Relaxed structures from a DFT study of Pd at the Σ9 (221)[1-10] symmetric tilt grain boundary in fcc Cu

They can include metastable forms and reference structures, such as a clean host or a free molecule. Learned potentials proposed many of the starting structures, and made any amorphous part.

A periodic cell (Cu159Pd), relaxed in r2SCAN with the first 24 atoms held:
160
Lattice="5.0567 7.5851 0 -5.0567 7.5851 0 0 0 24.3459" pbc="T T T"
Cu 0 0.867 0.545
Cu -2.528 8.452 0.545
Cu 0 8.452 0.545
Cu 2.528 8.452 0.545
Cu -1.264 2.915 1.049
Cu 1.264 2.915 1.049
Cu -1.264 10.5 1.049
Cu 1.264 10.5 1.049
Cu -2.529 5.087 1.557
Cu 0 5.087 1.557
Cu 2.529 5.087 1.557
Cu 0 12.672 1.557
Cu -3.793 8.88 22.789
Cu -1.264 8.88 22.789
Cu 1.264 8.88 22.789
Cu 3.793 8.88 22.789
Cu -2.529 6.708 23.297
Cu 0 6.707 23.297
Cu 2.529 6.708 23.297
Cu 0 14.293 23.297
Cu -1.264 4.66 23.801
Cu 1.264 4.66 23.801
Cu -1.264 12.245 23.801
Cu 1.264 12.245 23.801
Cu -3.789 7.138 2.211
Cu -1.261 7.137 2.208
Cu 1.267 7.139 2.212
Cu 3.796 7.139 2.212
Cu 0.006 1.668 2.856
Cu -2.522 9.253 2.852
Cu 0.007 9.253 2.853
Cu 2.535 9.253 2.857
Cu -1.257 3.8 3.382
Cu 1.27 3.801 3.379
Cu -1.257 11.386 3.378
Cu 1.272 11.386 3.379
Cu -2.519 5.89 3.979
Cu 0.007 5.891 3.979
Cu 2.536 5.893 3.98
Cu 0.009 13.477 3.979
Cu -3.78 7.981 4.61
Cu -1.253 7.978 4.602
Cu 1.275 7.981 4.611
Cu 3.804 7.981 4.612
Cu 0.013 2.52 5.186
Cu -2.517 10.105 5.177
Cu 0.014 10.106 5.177
Cu 2.542 10.105 5.187
Cu -1.251 4.625 5.765
Cu 1.276 4.628 5.758
Cu -1.25 12.215 5.756
Cu 1.28 12.213 5.757
Cu -2.51 6.711 6.381
Cu 0.016 6.711 6.382
Cu 2.544 6.716 6.385
Cu 0.019 14.301 6.384
Cu -1.247 8.813 6.949
Cu -3.775 8.817 6.971
Cu 1.282 8.818 6.972
Cu 3.81 8.818 6.974
Cu 0.019 3.36 7.543
Cu -2.512 10.945 7.523
Cu 0.022 10.946 7.524
Cu 2.548 10.945 7.543
Cu -1.241 5.448 8.172
Cu 1.281 5.454 8.161
Cu -1.242 13.042 8.159
Cu 1.294 13.039 8.159
Cu -2.506 7.533 8.764
Cu 0.024 7.533 8.765
Cu 2.552 7.535 8.778
Cu 0.023 15.12 8.777
Cu -1.24 9.66 9.249
Cu -1.239 2.09 9.305
Cu 1.288 2.09 9.302
Cu 1.29 9.675 9.302
Cu -2.495 4.205 9.945
Cu 0.023 4.205 9.945
Cu 2.531 4.216 9.893
Cu 0.054 11.803 9.891
Cu 3.821 6.241 10.618
Cu -3.763 6.256 10.613
Cu -1.235 6.254 10.614
Cu 1.292 6.256 10.613
Cu 0.027 0.837 11.102
Cu -2.508 8.413 11.083
Cu 0.046 8.412 11.084
Cu 2.567 8.422 11.102
Cu -1.231 2.887 11.631
Cu 1.257 2.89 11.633
Pd -1.23 10.534 11.644
Cu 1.339 10.476 11.633
Cu -2.506 6.709 12.718
Cu 0.02 6.708 12.719
Cu 2.546 6.71 12.724
Cu 0.025 14.294 12.723
Cu -1.243 4.658 13.211
Cu 1.289 4.659 13.224
Cu 1.282 12.244 13.225
Cu -1.243 12.295 13.338
Cu 0.02 2.5 13.752
Cu -2.524 10.096 13.803
Cu 0.046 10.097 13.805
Cu 2.559 10.086 13.753
Cu -3.771 8.024 14.401
Cu -1.243 8.033 14.393
Cu 1.285 8.024 14.4
Cu 3.814 8.025 14.396
Cu -2.505 5.91 15.033
Cu 0.015 5.91 15.033
Cu 2.535 5.924 15.062
Cu 0.032 13.509 15.063
Cu -1.245 3.78 15.567
Cu 1.278 3.785 15.581
Cu -1.245 11.366 15.613
Cu 1.288 11.371 15.583
Cu 0.018 1.684 16.172
Cu -2.512 9.266 16.186
Cu 0.019 9.266 16.186
Cu 2.546 9.269 16.172
Cu -3.772 7.179 16.81
Cu -1.249 7.176 16.799
Cu 1.274 7.179 16.809
Cu 3.807 7.182 16.809
Cu -2.512 5.053 17.374
Cu 0.012 5.053 17.373
Cu 2.54 5.055 17.387
Cu 0.016 12.64 17.388
Cu -1.251 2.942 17.953
Cu 1.277 2.942 17.961
Cu -1.251 10.525 17.971
Cu 1.278 10.528 17.961
Cu 0.012 0.855 18.581
Cu -2.516 8.438 18.586
Cu 0.009 8.438 18.586
Cu 2.538 8.441 18.581
Cu -3.781 6.331 19.166
Cu -1.254 6.331 19.162
Cu 1.273 6.331 19.165
Cu 3.803 6.333 19.167
Cu -2.518 4.203 19.732
Cu 0.008 4.203 19.732
Cu 2.537 4.203 19.738
Cu 0.01 11.788 19.739
Cu -1.258 2.111 20.361
Cu 1.271 2.11 20.364
Cu -1.258 9.696 20.369
Cu 1.27 9.696 20.364
Cu 0.006 0.019 20.966
Cu -2.523 7.603 20.967
Cu 0.005 7.603 20.967
Cu 2.534 7.605 20.966
Cu -1.26 5.468 21.49
Cu 1.268 5.468 21.491
Cu -1.26 13.054 21.492
Cu 1.269 13.053 21.491
Cu 0.002 3.349 22.133
Cu -2.527 10.934 22.136
Cu 0.003 10.934 22.136
Cu 2.531 10.934 22.133

A slab (Cu159Pd), relaxed in r2SCAN with the first 24 atoms held:
160
Lattice="5.0567 7.5851 0 -5.0567 7.5851 0 0 0 36.21" pbc="T T F"
Cu -3.795 8.882 16.549
Cu -1.267 8.882 16.549
Cu 1.262 8.882 16.549
Cu 3.79 8.882 16.549
Cu -2.531 6.708 17.066
Cu -0.002 6.707 17.066
Cu 2.526 6.708 17.066
Cu -0.002 14.293 17.066
Cu -1.267 4.665 17.564
Cu 1.262 4.665 17.564
Cu -1.267 12.25 17.564
Cu 1.262 12.25 17.564
Cu -0.002 0.872 18.65
Cu -2.531 8.457 18.65
Cu -0.002 8.457 18.65
Cu 2.526 8.457 18.65
Cu -1.267 2.915 19.148
Cu 1.262 2.915 19.148
Cu -1.267 10.5 19.148
Cu 1.262 10.5 19.148
Cu -2.531 5.089 19.665
Cu -0.002 5.089 19.665
Cu 2.526 5.089 19.665
Cu -0.002 12.674 19.665
Cu -2.525 6.701 6.481
Cu 0.004 6.701 6.481
Cu 2.532 6.701 6.481
Cu 0.004 14.286 6.481
Cu -1.261 4.629 6.991
Cu 1.268 4.63 6.991
Cu -1.26 12.215 6.991
Cu 1.268 12.215 6.991
Cu 0.004 2.544 7.544
Cu -2.525 10.129 7.544
Cu 0.004 10.129 7.544
Cu 2.532 10.129 7.544
Cu -3.789 8.055 8.107
Cu -1.26 8.055 8.107
Cu 1.268 8.055 8.107
Cu 3.796 8.056 8.107
Cu -2.524 5.918 8.774
Cu 0.004 5.918 8.774
Cu 2.532 5.918 8.774
Cu 0.004 13.503 8.774
Cu -1.261 3.784 9.338
Cu 1.268 3.784 9.338
Cu -1.261 11.369 9.338
Cu 1.268 11.369 9.338
Cu 0.004 1.676 9.927
Cu -2.525 9.261 9.927
Cu 0.004 9.261 9.927
Cu 2.532 9.261 9.927
Cu -3.79 7.175 10.536
Cu -1.262 7.175 10.537
Cu 1.267 7.175 10.536
Cu 3.795 7.175 10.536
Cu -2.527 5.055 11.121
Cu 0.002 5.055 11.121
Cu 2.53 5.055 11.121
Cu 0.002 12.64 11.121
Cu -1.263 2.94 11.711
Cu 1.266 2.94 11.711
Cu -1.263 10.525 11.711
Cu 1.265 10.525 11.711
Cu 0.001 0.848 12.33
Cu -2.528 8.433 12.33
Cu 0.001 8.433 12.33
Cu 2.529 8.433 12.33
Cu -3.791 6.33 12.911
Cu -1.263 6.33 12.911
Cu 1.266 6.33 12.911
Cu 3.794 6.33 12.911
Cu -2.528 4.203 13.486
Cu 0.001 4.203 13.486
Cu 2.529 4.203 13.486
Cu 0 11.788 13.486
Cu -1.264 2.109 14.117
Cu 1.265 2.109 14.117
Cu -1.264 9.694 14.117
Cu 1.264 9.694 14.117
Cu -0.001 0.018 14.721
Cu -2.529 7.603 14.721
Cu -0.001 7.603 14.722
Cu 2.528 7.603 14.721
Cu -1.265 5.47 15.246
Cu 1.264 5.471 15.246
Cu -1.265 13.056 15.247
Cu 1.263 13.056 15.246
Cu -0.001 3.353 15.889
Cu -2.529 10.938 15.889
Cu 0 10.938 15.89
Cu 2.528 10.938 15.889
Cu -3.793 7.145 20.324
Cu -1.265 7.144 20.324
Cu 1.264 7.145 20.324
Cu 3.792 7.145 20.326
Cu -0.001 1.677 20.968
Cu -2.529 9.262 20.966
Cu -0.001 9.263 20.966
Cu 2.528 9.263 20.968
Cu -1.265 3.808 21.492
Cu 1.263 3.809 21.492
Cu -1.265 11.394 21.495
Cu 1.263 11.394 21.492
Cu -2.529 5.899 22.095
Cu 0 5.899 22.095
Cu 2.528 5.9 22.096
Cu 0 13.485 22.096
Cu -3.793 7.994 22.726
Cu -1.264 7.993 22.726
Cu 1.264 7.994 22.725
Cu 3.792 7.995 22.729
Cu 0.001 2.536 23.304
Cu -2.529 10.119 23.301
Cu 0.002 10.119 23.301
Cu 2.529 10.122 23.304
Cu -1.263 4.639 23.883
Cu 1.264 4.64 23.885
Cu -1.264 12.226 23.886
Cu 1.266 12.225 23.885
Cu -2.528 6.732 24.501
Cu 0.001 6.732 24.5
Cu 2.529 6.733 24.504
Cu 0.001 14.319 24.504
Cu -3.795 8.842 25.094
Cu -1.263 8.845 25.088
Cu 1.269 8.842 25.094
Cu 3.794 8.848 25.098
Cu 0 3.381 25.68
Cu -2.529 10.963 25.669
Cu 0.004 10.963 25.669
Cu 2.531 10.966 25.681
Cu -1.262 5.472 26.282
Cu 1.264 5.473 26.286
Cu -1.262 13.053 26.284
Cu 1.268 13.058 26.286
Cu -2.527 7.577 26.874
Cu 0.002 7.578 26.874
Cu 2.53 7.577 26.887
Cu 0.003 15.163 26.887
Cu 1.26 2.12 27.44
Cu -1.263 9.705 27.434
Cu 1.271 9.705 27.44
Cu -1.262 2.121 27.452
Cu 2.505 4.228 28.073
Cu -2.52 4.264 28.101
Cu -0.006 4.265 28.101
Cu 0.026 11.813 28.073
Cu -3.752 6.339 28.684
Cu -1.263 6.345 28.67
Cu 1.226 6.339 28.685
Pd 3.794 6.308 28.791
Cu -2.52 8.441 29.226
Cu -0.007 8.442 29.227
Cu 0.024 0.876 29.253
Cu 2.506 8.461 29.253
Cu -1.263 2.931 29.742
Cu 1.268 2.933 29.74
Cu -1.263 10.527 29.727
Cu 1.262 10.518 29.741

A slab (Cu159Pd), relaxed in r2SCAN with the first 24 atoms held:
160
Lattice="5.0567 7.5851 0 -5.0567 7.5851 0 0 0 36.21" pbc="T T F"
Cu -3.795 8.882 16.549
Cu -1.267 8.882 16.549
Cu 1.262 8.882 16.549
Cu 3.79 8.882 16.549
Cu -2.531 6.708 17.066
Cu -0.002 6.707 17.066
Cu 2.526 6.708 17.066
Cu -0.002 14.293 17.066
Cu -1.267 4.665 17.564
Cu 1.262 4.665 17.564
Cu -1.267 12.25 17.564
Cu 1.262 12.25 17.564
Cu -0.002 0.872 18.65
Cu -2.531 8.457 18.65
Cu -0.002 8.457 18.65
Cu 2.526 8.457 18.65
Cu -1.267 2.915 19.148
Cu 1.262 2.915 19.148
Cu -1.267 10.5 19.148
Cu 1.262 10.5 19.148
Cu -2.531 5.089 19.665
Cu -0.002 5.089 19.665
Cu 2.526 5.089 19.665
Cu -0.002 12.674 19.665
Cu -2.526 6.701 6.48
Cu 0.002 6.701 6.48
Cu 2.531 6.701 6.48
Cu 0.002 14.286 6.481
Cu -1.262 4.629 6.991
Cu 1.267 4.629 6.991
Cu -1.262 12.214 6.991
Cu 1.267 12.215 6.991
Cu 0.003 2.544 7.544
Cu -2.526 10.129 7.544
Cu 0.003 10.129 7.544
Cu 2.531 10.129 7.544
Cu -3.79 8.055 8.107
Cu -1.262 8.055 8.107
Cu 1.267 8.055 8.107
Cu 3.795 8.055 8.107
Cu -2.525 5.918 8.774
Cu 0.003 5.918 8.774
Cu 2.531 5.918 8.774
Cu 0.003 13.503 8.774
Cu -1.262 3.784 9.338
Cu 1.267 3.784 9.338
Cu -1.262 11.369 9.338
Cu 1.267 11.369 9.338
Cu 0.003 1.676 9.927
Cu -2.526 9.261 9.927
Cu 0.003 9.261 9.927
Cu 2.531 9.261 9.927
Cu -3.791 7.174 10.536
Cu -1.263 7.174 10.536
Cu 1.266 7.175 10.536
Cu 3.794 7.174 10.536
Cu -2.528 5.055 11.121
Cu 0.001 5.055 11.121
Cu 2.529 5.055 11.121
Cu 0.001 12.64 11.121
Cu -1.264 2.94 11.711
Cu 1.265 2.94 11.711
Cu -1.264 10.525 11.711
Cu 1.265 10.525 11.711
Cu 0 0.848 12.329
Cu -2.528 8.433 12.33
Cu 0 8.433 12.33
Cu 2.529 8.433 12.329
Cu -3.792 6.33 12.911
Cu -1.263 6.33 12.911
Cu 1.265 6.33 12.911
Cu 3.793 6.33 12.911
Cu -2.528 4.203 13.486
Cu 0 4.203 13.486
Cu 2.528 4.203 13.486
Cu 0 11.788 13.486
Cu -1.264 2.109 14.117
Cu 1.264 2.109 14.117
Cu -1.264 9.694 14.117
Cu 1.264 9.694 14.117
Cu -0.001 0.018 14.721
Cu -2.529 7.602 14.721
Cu -0.001 7.603 14.721
Cu 2.527 7.603 14.721
Cu -1.265 5.471 15.246
Cu 1.263 5.471 15.246
Cu -1.265 13.056 15.246
Cu 1.263 13.056 15.246
Cu -0.001 3.353 15.889
Cu -2.529 10.938 15.889
Cu -0.001 10.938 15.889
Cu 2.528 10.938 15.889
Cu -3.793 7.145 20.325
Cu -1.265 7.145 20.325
Cu 1.264 7.145 20.325
Cu 3.792 7.145 20.324
Cu 0 1.678 20.967
Cu -2.529 9.261 20.968
Cu -0.001 9.263 20.967
Cu 2.528 9.262 20.967
Cu -1.266 3.809 21.492
Cu 1.263 3.808 21.492
Cu -1.265 11.393 21.492
Cu 1.264 11.393 21.492
Cu -2.529 5.9 22.098
Cu -0.001 5.901 22.096
Cu 2.528 5.9 22.095
Cu 0 13.486 22.096
Cu -3.794 7.994 22.728
Cu -1.264 7.994 22.728
Cu 1.263 7.994 22.727
Cu 3.793 7.994 22.727
Cu 0.001 2.535 23.302
Cu -2.528 10.12 23.304
Cu 0 10.12 23.302
Cu 2.529 10.119 23.304
Cu -1.263 4.639 23.882
Cu 1.264 4.64 23.882
Cu -1.264 12.225 23.882
Cu 1.263 12.224 23.882
Cu -2.527 6.736 24.504
Cu 0.001 6.734 24.505
Cu 2.529 6.733 24.5
Cu 0.001 14.319 24.504
Cu -3.791 8.846 25.098
Cu -1.264 8.845 25.098
Cu 1.264 8.844 25.095
Cu 3.795 8.844 25.095
Cu 0.006 3.377 25.676
Cu -2.527 10.966 25.678
Cu -0.003 10.962 25.676
Cu 2.53 10.965 25.672
Cu -1.261 5.471 26.278
Cu 1.268 5.47 26.283
Cu -1.264 13.056 26.282
Cu 1.265 13.056 26.278
Cu -2.527 7.567 26.88
Cu 0 7.575 26.886
Cu 2.53 7.575 26.878
Cu 0.003 15.16 26.886
Cu -1.262 2.123 27.436
Cu 1.266 9.708 27.436
Cu 1.264 2.127 27.452
Cu -1.26 9.712 27.452
Cu -2.527 4.261 28.084
Cu 0.003 4.261 28.085
Cu 2.53 4.264 28.102
Cu 0.001 11.845 28.084
Cu -3.812 6.3 28.677
Cu -1.242 6.301 28.678
Cu 1.27 6.331 28.675
Cu 3.789 6.331 28.675
Cu -0.038 0.845 29.237
Cu 0.04 8.431 29.237
Cu 2.53 8.43 29.223
Pd -2.527 8.415 29.334
Cu -1.272 2.933 29.727
Cu 1.275 10.518 29.727
Cu 1.232 2.98 29.753
Cu -1.23 10.565 29.753

A slab (Cu159Pd), relaxed in r2SCAN with the first 24 atoms held:
160
Lattice="5.0567 7.5851 0 -5.0567 7.5851 0 0 0 36.21" pbc="T T F"
Cu -3.795 8.882 16.549
Cu -1.267 8.882 16.549
Cu 1.262 8.882 16.549
Cu 3.79 8.882 16.549
Cu -2.531 6.708 17.066
Cu -0.002 6.707 17.066
Cu 2.526 6.708 17.066
Cu -0.002 14.293 17.066
Cu -1.267 4.665 17.564
Cu 1.262 4.665 17.564
Cu -1.267 12.25 17.564
Cu 1.262 12.25 17.564
Cu -0.002 0.872 18.65
Cu -2.531 8.457 18.65
Cu -0.002 8.457 18.65
Cu 2.526 8.457 18.65
Cu -1.267 2.915 19.148
Cu 1.262 2.915 19.148
Cu -1.267 10.5 19.148
Cu 1.262 10.5 19.148
Cu -2.531 5.089 19.665
Cu -0.002 5.089 19.665
Cu 2.526 5.089 19.665
Cu -0.002 12.674 19.665
Cu -2.525 6.702 6.481
Cu 0.003 6.702 6.481
Cu 2.531 6.702 6.481
Cu 0.003 14.287 6.481
Cu -1.261 4.63 6.992
Cu 1.267 4.631 6.992
Cu -1.261 12.216 6.992
Cu 1.267 12.216 6.992
Cu 0.003 2.545 7.545
Cu -2.525 10.13 7.545
Cu 0.003 10.13 7.545
Cu 2.532 10.13 7.545
Cu -3.789 8.056 8.108
Cu -1.261 8.056 8.108
Cu 1.267 8.056 8.108
Cu 3.796 8.056 8.108
Cu -2.525 5.919 8.775
Cu 0.003 5.919 8.775
Cu 2.532 5.919 8.775
Cu 0.003 13.504 8.775
Cu -1.261 3.785 9.339
Cu 1.267 3.785 9.339
Cu -1.261 11.37 9.339
Cu 1.267 11.37 9.339
Cu 0.003 1.677 9.928
Cu -2.525 9.262 9.928
Cu 0.003 9.262 9.928
Cu 2.532 9.262 9.928
Cu -3.79 7.175 10.537
Cu -1.262 7.175 10.537
Cu 1.266 7.175 10.537
Cu 3.795 7.175 10.537
Cu -2.527 5.055 11.122
Cu 0.001 5.056 11.122
Cu 2.53 5.056 11.121
Cu 0.001 12.641 11.122
Cu -1.263 2.941 11.711
Cu 1.265 2.941 11.711
Cu -1.263 10.526 11.711
Cu 1.265 10.526 11.711
Cu 0.001 0.848 12.33
Cu -2.528 8.434 12.33
Cu 0.001 8.434 12.33
Cu 2.529 8.434 12.33
Cu -3.791 6.33 12.911
Cu -1.263 6.33 12.912
Cu 1.265 6.33 12.911
Cu 3.794 6.33 12.912
Cu -2.528 4.203 13.487
Cu 0 4.203 13.487
Cu 2.529 4.203 13.486
Cu 0 11.789 13.486
Cu -1.264 2.109 14.117
Cu 1.264 2.109 14.117
Cu -1.264 9.694 14.117
Cu 1.264 9.694 14.117
Cu -0.001 0.018 14.721
Cu -2.529 7.603 14.721
Cu -0.001 7.603 14.722
Cu 2.528 7.603 14.721
Cu -1.265 5.471 15.246
Cu 1.264 5.471 15.246
Cu -1.265 13.056 15.247
Cu 1.263 13.056 15.246
Cu -0.001 3.353 15.89
Cu -2.529 10.938 15.889
Cu -0.001 10.938 15.889
Cu 2.528 10.938 15.889
Cu -3.793 7.145 20.326
Cu -1.265 7.146 20.327
Cu 1.264 7.145 20.326
Cu 3.792 7.144 20.323
Cu 0 1.677 20.967
Cu -2.529 9.262 20.967
Cu 0 9.262 20.967
Cu 2.528 9.262 20.967
Cu -1.265 3.809 21.493
Cu 1.264 3.809 21.492
Cu -1.265 11.393 21.492
Cu 1.264 11.393 21.492
Cu -2.528 5.9 22.096
Cu -0.001 5.9 22.096
Cu 2.529 5.899 22.095
Cu 0 13.485 22.095
Cu -3.792 7.995 22.729
Cu -1.265 7.996 22.732
Cu 1.263 7.995 22.729
Cu 3.792 7.994 22.724
Cu 0.001 2.535 23.302
Cu -2.527 10.12 23.302
Cu 0.001 10.119 23.302
Cu 2.529 10.12 23.302
Cu -1.264 4.638 23.885
Cu 1.264 4.638 23.881
Cu -1.264 12.223 23.882
Cu 1.265 12.223 23.881
Cu -2.527 6.732 24.502
Cu 0.001 6.732 24.503
Cu 2.529 6.733 24.499
Cu 0.001 14.318 24.498
Cu -3.79 8.847 25.096
Cu -1.263 8.849 25.105
Cu 1.265 8.846 25.096
Cu 3.794 8.844 25.089
Cu 0.003 3.378 25.677
Cu -2.526 10.963 25.676
Cu 0.001 10.962 25.676
Cu 2.529 10.963 25.677
Cu -1.262 5.468 26.283
Cu 1.268 5.466 26.279
Cu -1.261 13.054 26.28
Cu 1.266 13.051 26.279
Cu -2.526 7.575 26.876
Cu 0.003 7.575 26.877
Cu 2.531 7.573 26.873
Cu 0.002 15.158 26.873
Cu -1.262 2.119 27.435
Cu 1.268 2.122 27.446
Cu 1.265 9.707 27.446
Cu -1.262 9.713 27.461
Cu -2.524 4.259 28.096
Cu 0 4.26 28.096
Cu 2.52 4.265 28.089
Cu 0.013 11.85 28.089
Cu -3.789 6.331 28.665
Cu -1.262 6.329 28.668
Cu 1.265 6.331 28.666
Cu 3.795 6.329 28.668
Cu -0.001 0.828 29.22
Cu -2.536 8.405 29.227
Cu 0.012 8.405 29.227
Cu 2.532 8.412 29.22
Cu -1.262 2.904 29.726
Cu 1.225 2.911 29.742
Cu 1.307 10.497 29.743
Pd -1.262 10.534 29.874

A slab (Cu159Pd), relaxed in r2SCAN with the first 24 atoms held:
160
Lattice="5.0567 7.5851 0 -5.0567 7.5851 0 0 0 36.21" pbc="T T F"
Cu -3.795 8.882 16.549
Cu -1.267 8.882 16.549
Cu 1.262 8.882 16.549
Cu 3.79 8.882 16.549
Cu -2.531 6.708 17.066
Cu -0.002 6.707 17.066
Cu 2.526 6.708 17.066
Cu -0.002 14.293 17.066
Cu -1.267 4.665 17.564
Cu 1.262 4.665 17.564
Cu -1.267 12.25 17.564
Cu 1.262 12.25 17.564
Cu -0.002 0.872 18.65
Cu -2.531 8.457 18.65
Cu -0.002 8.457 18.65
Cu 2.526 8.457 18.65
Cu -1.267 2.915 19.148
Cu 1.262 2.915 19.148
Cu -1.267 10.5 19.148
Cu 1.262 10.5 19.148
Cu -2.531 5.089 19.665
Cu -0.002 5.089 19.665
Cu 2.526 5.089 19.665
Cu -0.002 12.674 19.665
Cu -2.525 6.702 6.48
Cu 0.003 6.702 6.48
Cu 2.532 6.702 6.481
Cu 0.003 14.287 6.48
Cu -1.261 4.63 6.991
Cu 1.267 4.63 6.991
Cu -1.261 12.215 6.991
Cu 1.267 12.216 6.991
Cu 0.004 2.545 7.544
Cu -2.525 10.13 7.544
Cu 0.003 10.13 7.544
Cu 2.532 10.13 7.544
Cu -3.789 8.056 8.107
Cu -1.261 8.056 8.107
Cu 1.268 8.056 8.107
Cu 3.796 8.056 8.107
Cu -2.525 5.919 8.774
Cu 0.004 5.919 8.774
Cu 2.532 5.919 8.774
Cu 0.004 13.504 8.774
Cu -1.261 3.785 9.338
Cu 1.267 3.785 9.338
Cu -1.261 11.37 9.338
Cu 1.267 11.37 9.338
Cu 0.003 1.676 9.927
Cu -2.525 9.262 9.927
Cu 0.003 9.262 9.927
Cu 2.532 9.262 9.927
Cu -3.79 7.175 10.536
Cu -1.262 7.175 10.536
Cu 1.266 7.175 10.536
Cu 3.795 7.175 10.536
Cu -2.527 5.055 11.121
Cu 0.001 5.055 11.121
Cu 2.53 5.055 11.121
Cu 0.001 12.64 11.121
Cu -1.263 2.941 11.711
Cu 1.265 2.941 11.71
Cu -1.263 10.526 11.71
Cu 1.265 10.526 11.711
Cu 0.001 0.848 12.33
Cu -2.528 8.433 12.329
Cu 0.001 8.433 12.33
Cu 2.529 8.433 12.329
Cu -3.791 6.33 12.911
Cu -1.263 6.33 12.911
Cu 1.265 6.33 12.911
Cu 3.794 6.33 12.911
Cu -2.528 4.203 13.486
Cu 0 4.203 13.486
Cu 2.529 4.203 13.486
Cu 0 11.788 13.486
Cu -1.264 2.109 14.117
Cu 1.265 2.109 14.117
Cu -1.264 9.694 14.117
Cu 1.264 9.694 14.117
Cu -0.001 0.018 14.721
Cu -2.529 7.603 14.721
Cu -0.001 7.603 14.721
Cu 2.528 7.603 14.721
Cu -1.265 5.471 15.246
Cu 1.263 5.471 15.246
Cu -1.265 13.056 15.246
Cu 1.263 13.056 15.246
Cu -0.001 3.353 15.889
Cu -2.529 10.938 15.889
Cu -0.001 10.938 15.889
Cu 2.528 10.938 15.889
Cu -3.793 7.145 20.325
Cu -1.265 7.145 20.325
Cu 1.264 7.145 20.324
Cu 3.792 7.145 20.324
Cu 0 1.678 20.967
Cu -2.529 9.263 20.967
Cu -0.001 9.263 20.967
Cu 2.528 9.262 20.967
Cu -1.264 3.808 21.494
Cu 1.264 3.808 21.492
Cu -1.264 11.393 21.492
Cu 1.264 11.393 21.494
Cu -2.528 5.898 22.098
Cu 0 5.899 22.095
Cu 2.529 5.899 22.096
Cu 0.001 13.484 22.095
Cu -3.791 7.994 22.727
Cu -1.265 7.994 22.727
Cu 1.264 7.995 22.727
Cu 3.794 7.995 22.727
Cu 0.001 2.535 23.305
Cu -2.527 10.121 23.303
Cu 0.002 10.12 23.305
Cu 2.53 10.12 23.304
Cu -1.263 4.637 23.887
Cu 1.264 4.638 23.883
Cu -1.262 12.223 23.883
Cu 1.265 12.222 23.887
Cu -2.527 6.731 24.503
Cu -0.001 6.733 24.498
Cu 2.53 6.735 24.5
Cu 0.005 14.318 24.498
Cu -3.791 8.847 25.092
Cu -1.262 8.847 25.092
Cu 1.266 8.845 25.096
Cu 3.795 8.845 25.096
Cu 0.002 3.379 25.686
Cu -2.526 10.96 25.671
Cu 0.002 10.964 25.686
Cu 2.531 10.963 25.683
Cu -1.264 5.466 26.288
Cu 1.252 5.48 26.271
Cu -1.245 13.065 26.271
Cu 1.27 13.051 26.288
Cu -5.051 7.577 26.874
Cu -2.526 7.575 26.873
Cu 0 7.576 26.874
Cu 2.531 7.571 26.88
Cu -1.265 2.119 27.448
Cu 1.252 2.101 27.45
Cu 1.27 9.703 27.448
Cu -1.248 9.686 27.45
Cu -2.527 4.257 28.115
Cu -0.033 4.259 28.125
Cu 0.037 11.844 28.124
Pd 2.531 4.263 28.17
Cu -3.782 6.341 28.672
Cu -1.271 6.341 28.672
Cu 1.24 6.372 28.686
Cu 3.821 6.373 28.686
Cu -0.001 0.831 29.238
Cu -2.527 8.417 29.234
Cu 0.003 8.415 29.239
Cu 2.53 8.42 29.235
Cu -1.273 2.895 29.753
Cu 1.225 2.857 29.798
Cu -1.223 10.442 29.799
Cu 1.275 10.48 29.753
